Relaxed structures: P63/mmc BaAgSb(10-10) on Pm-3m Ca3PN(100)

1 cell of BaAgSb(10-10) on 2 of Ca3PN(100), with [1-210] along [001]; the film is strained by +2.0% and −3.0% in the plane and +0.7% along its normal. The learned potential PET-MAD placed the film on the substrate, for up to three pairs of terminations. DFT then relaxed up to 6 Å on each side of the interface, with the rest of the substrate held and the rest of the film rigid, and the same atoms of each slab alone.

The interface (12 Ag, 12 Ba, 30 Ca, 10 N, 10 P and 12 Sb atoms), relaxed in r2SCAN+rVV10:
86
Lattice="0 4.6974 0 -9.3948 0 0 0 0 64" pbc="T T F"
Ca -1.992 2.349 7.288
P -0.387 4.691 7.652
Ca -7.16 4.694 8.931
Ca -9.29 2.343 9.408
N -2.506 2.345 9.543
N -6.971 2.348 9.578
Ca -2.227 4.695 9.809
Ca -4.748 2.348 10.14
Ca -7.264 2.348 11.886
Ca -2.212 2.346 11.984
P -4.595 0.002 12.062
P -0.056 0.003 12.09
Ca -7.046 0 14.288
Ca -2.349 0 14.288
N -7.046 2.349 14.288
Ca -4.697 2.349 14.288
N -2.349 2.349 14.288
Ca 0 2.349 14.288
P -4.697 0 16.637
P 0 0 16.637
Ca -7.046 2.349 16.637
Ca -2.349 2.349 16.637
Ca -7.046 0 18.986
Ca -2.349 0 18.986
N -7.046 2.349 18.986
Ca -4.697 2.349 18.986
N -2.349 2.349 18.986
Ca 0 2.349 18.986
P -4.697 0 21.334
P 0 0 21.334
Ca -7.046 2.349 21.334
Ca -2.349 2.349 21.334
Ca -7.046 0 23.683
Ca -2.349 0 23.683
N -7.046 2.349 23.683
Ca -4.697 2.349 23.683
N -2.349 2.349 23.683
Ca 0 2.349 23.683
P -4.766 0 25.941
Ca -7.208 2.346 26.022
Ca -2.1 2.35 26.018
P -9.346 4.696 26.049
Ca -4.643 2.349 28
N -2.318 2.35 28.226
Ca -6.851 4.695 28.237
Ca -2.454 0.003 28.502
N -7.042 2.345 28.464
Ca -0.008 2.349 28.652
P -4.739 4.69 30.286
Ag -2.948 2.368 30.476
Ca -6.394 2.344 30.745
Sb -0.442 2.353 31.734
Ba -3.071 0.007 33.043
Ba -7.885 0.003 33.395
Sb -5.458 2.352 34.412
Ag -0.791 2.353 34.52
Ag -5.444 0.004 35.926
Sb -0.822 0.004 35.967
Ba -7.838 2.35 37.339
Ba -3.141 2.353 37.338
Sb -5.486 0.006 38.742
Ag -0.791 0.004 38.727
Ag -5.489 2.354 40.175
Sb -0.792 2.353 40.158
Ba -7.838 0.002 41.562
Ba -3.141 0.005 41.561
Ag -0.791 2.353 42.949
Sb -5.486 2.355 42.964
Ag -5.489 0.006 44.397
Sb -0.792 0.004 44.38
Ba -7.838 2.35 45.784
Ba -3.141 2.353 45.783
Sb -5.486 0.006 47.187
Ag -0.791 0.004 47.172
Ag -5.489 2.354 48.619
Sb -0.792 2.353 48.603
Ba -7.838 0.002 50.006
Ba -3.141 0.005 50.005
Sb -5.486 2.354 51.41
Ag -0.785 2.355 51.383
Ag -5.496 0.005 52.83
Sb -0.787 0.007 52.908
Ba -7.83 2.352 54.149
Ba -3.146 2.354 54.145
Sb -5.481 0.013 55.612
Ag -5.485 2.362 56.769

The strained slab of P63/mmc BaAgSb(10-10) alone (12 Ag, 12 Ba and 12 Sb atoms), relaxed in r2SCAN+rVV10:
36
Lattice="0 4.6974 0 -9.3948 0 0 0 0 40.32" pbc="T T F"
Ag -0.78 0 7.113
Sb -0.772 2.348 8.238
Ba -7.838 4.695 9.67
Ba -3.11 4.696 9.669
Sb -5.473 2.347 10.942
Ag -0.78 2.347 11.003
Ag -5.474 4.695 12.435
Sb -0.777 4.695 12.43
Ba -7.825 2.344 13.827
Ba -3.128 2.347 13.826
Sb -5.473 4.697 15.23
Ag -0.778 4.695 15.215
Sb -0.779 2.346 16.646
Ag -5.476 2.348 16.663
Ba -7.825 4.693 18.05
Ba -3.128 4.696 18.049
Ag -0.778 2.347 19.437
Sb -5.473 2.348 19.452
Ag -5.476 4.697 20.885
Sb -0.779 4.695 20.869
Ba -7.825 2.344 22.272
Ba -3.128 2.347 22.271
Sb -5.473 4.697 23.675
Ag -0.778 4.695 23.659
Ag -5.476 2.348 25.107
Sb -0.779 2.346 25.091
Ba -7.825 4.693 26.494
Ba -3.128 4.696 26.493
Sb -5.473 2.348 27.898
Ag -0.772 2.348 27.871
Ag -5.483 4.696 29.318
Sb -0.774 0 29.396
Ba -7.817 2.346 30.637
Ba -3.133 2.347 30.633
Sb -5.468 0.007 32.1
Ag -5.472 2.356 33.257

The interface (12 Ag, 12 Ba, 30 Ca, 10 N, 10 P and 12 Sb atoms), relaxed in r2SCAN+rVV10:
86
Lattice="0 4.6974 0 -9.3948 0 0 0 0 64" pbc="T T F"
Ca -3.041 4.697 7.269
N -2.438 2.343 7.362
Ca -0.342 2.348 7.732
P -9.216 0.001 9.539
Ca -6.713 2.347 9.553
Ca -3.012 2.346 9.559
P -4.734 4.694 9.841
Ca -0.01 2.345 11.646
N -7.024 2.346 11.817
Ca -7.08 4.695 11.843
Ca -2.278 4.695 11.824
N -2.355 2.347 11.862
Ca -4.696 2.343 12.127
P -4.697 0 14.198
P 0 0 14.198
Ca -7.046 2.349 14.198
Ca -2.349 2.349 14.198
Ca -7.046 0 16.547
Ca -2.349 0 16.547
N -7.046 2.349 16.547
Ca -4.697 2.349 16.547
N -2.349 2.349 16.547
Ca 0 2.349 16.547
P -4.697 0 18.896
P 0 0 18.896
Ca -7.046 2.349 18.896
Ca -2.349 2.349 18.896
Ca -7.046 0 21.244
Ca -2.349 0 21.244
N -7.046 2.349 21.244
Ca -4.697 2.349 21.244
N -2.349 2.349 21.244
Ca 0 2.349 21.244
P -4.697 0 23.593
P 0 0 23.593
Ca -7.046 2.349 23.593
Ca -2.349 2.349 23.593
Ca -9.392 2.313 25.721
Ca -2.398 0.04 25.929
N -7.061 2.295 25.932
Ca -6.992 4.643 25.913
N -2.33 2.383 26.012
Ca -4.709 2.316 26.114
P -9.334 0.01 27.925
Ca -7.46 2.155 28.242
P -4.809 4.478 28.217
Ca -1.948 2.692 28.294
Ca -4.705 2.101 30.075
Ag -0.927 0.671 30.257
Ca -7.219 4.341 30.293
N -6.852 1.948 30.599
Sb -1.62 3.106 31.6
Ba -8.086 1.505 32.944
Ba -3.497 0.917 33.366
Ag -1.171 3.409 34.426
Sb -5.93 3.544 34.489
Sb -1.161 1.067 35.903
Ag -5.938 1.175 35.949
Ba -8.242 3.458 37.323
Ba -3.546 3.461 37.322
Sb -5.891 1.114 38.725
Ag -1.196 1.112 38.71
Sb -1.196 3.461 40.142
Ag -5.893 3.462 40.158
Ba -8.242 1.11 41.545
Ba -3.546 1.113 41.544
Sb -5.891 3.462 42.948
Ag -1.196 3.461 42.933
Ag -5.893 1.114 44.38
Sb -1.196 1.112 44.364
Ba -8.242 3.458 45.767
Ba -3.546 3.461 45.767
Sb -5.891 1.114 47.17
Ag -1.196 1.112 47.155
Ag -5.893 3.462 48.603
Sb -1.196 3.461 48.586
Ba -8.242 1.11 49.99
Ba -3.546 1.113 49.989
Sb -5.89 3.462 51.393
Ag -1.189 3.463 51.366
Ag -5.9 1.113 52.814
Sb -1.191 1.115 52.892
Ba -8.235 3.46 54.132
Ba -3.55 3.462 54.128
Sb -5.885 1.121 55.595
Ag -5.889 3.47 56.752
